Computed properties of YSbO4 (Cmmm)

This crystal was derived from ScSbO4 (Cmmm; itself a constructed crystal) by replacing Sc by Y.

How was it computed?
r2SCAN: meta-GGA DFT (VASP), gave the structure
HSE06: hybrid DFT (VASP), at the r2SCAN geometry
PBEsol: plane-wave DFT (VASP), relaxed for itself

Computing times, on virtual CPUs of a shared Intel Xeon server
Method | k-points | One run
r2SCAN (VASP) | 6×6×9 | 2.4 min on 1 CPU
PBEsol (VASP) | 6×6×9 | 50 s on 1 CPU
mBJ (VASP) | 6×6×9 | 2.5 min on 1 CPU
LMBJ (VASP) | 6×6×9 | 2.4 min on 1 CPU
Hartree-Fock (VASP) | 3×3×5 | 6.6 min on 4 CPUs
HSE06 (VASP) | 3×3×5 | 6.6 min on 4 CPUs
RPA@r2SCAN (VASP) | n/a | 48 min on 16 CPUs
One run is the wall time to compute the 6-atom cell from scratch, at fixed geometry with those k-points, plus any analysis of its bands, orbitals and charges, which differs between methods. Semilocal runs correct the energies, forces and stresses of HSE06 (VASP) for a coarse k-mesh, and a single run's time leaves them out. The RPA's time for a cell covers about twenty starts of its program, on the primitive cell and several k-meshes, which count as one run.

Spin-orbit coupling is left out of the properties listed below, though the crystal holds Sb. The thermal expansion is from quasi-harmonic theory to first order, for the perfect crystal. Against 74 measured crystals, r2SCAN's mean coefficient was typically 10% off, and one time in ten 30% or more. PBEsol's was no worse, at 9% and 21%. The phonons were computed in supercells, with k-meshes of their own. The HSE06 k-mesh is coarse, which can put its gap about 0.05 eV off.

Where are the atoms?
The crystal is orthorhombic (Cmmm). Its primitive cell in fractional coordinates:
a, b, c = 4.965, 4.965, 3.24 Å; α, β, γ = 90°, 90°, 92.52°
O 0.218 0.218 0.5
O 0.782 0.782 0.5
O 0.6786 0.3214 0
O 0.3214 0.6786 0
Y 0 0 0
Sb 0.5 0.5 0.5

What does the calculation predict?
Property | r2SCAN | HSE06 | PBEsol
Band gap (eV) | 1.97 | 3.05 | 1.28
Formation energy (eV/atom) | −2.600 | n/a | −2.432
Volume per atom (Å³) | 13.30 | n/a | 13.28
Mean linear thermal expansion coefficient at 300 K (10⁻⁶/K) | 2.95 | n/a | 2.73

In r2SCAN the gap is direct; the valence edge is mainly O p. Hartree-Fock typically makes a semiconductor's gap 5.9 eV too wide. Hartree-Fock in the program VASP disagrees on the band gap, giving 11.77 eV.

What is known of its stability?
At 0 K, r2SCAN finds no imaginary vibration at the zone centre, though the machine-learned potential PET-OMAD-S finds it unstable, with imaginary vibration at the zone centre (down to 76i cm⁻¹). The RPA's numerical error is about 5 meV per atom in a crystal with a clear gap and 15 in one without, or at times three times that, so it doesn't resolve smaller differences. In RPA@r2SCAN (VASP), at the r2SCAN geometry, this crystal's formation energy from the elements is −2.550 eV/atom.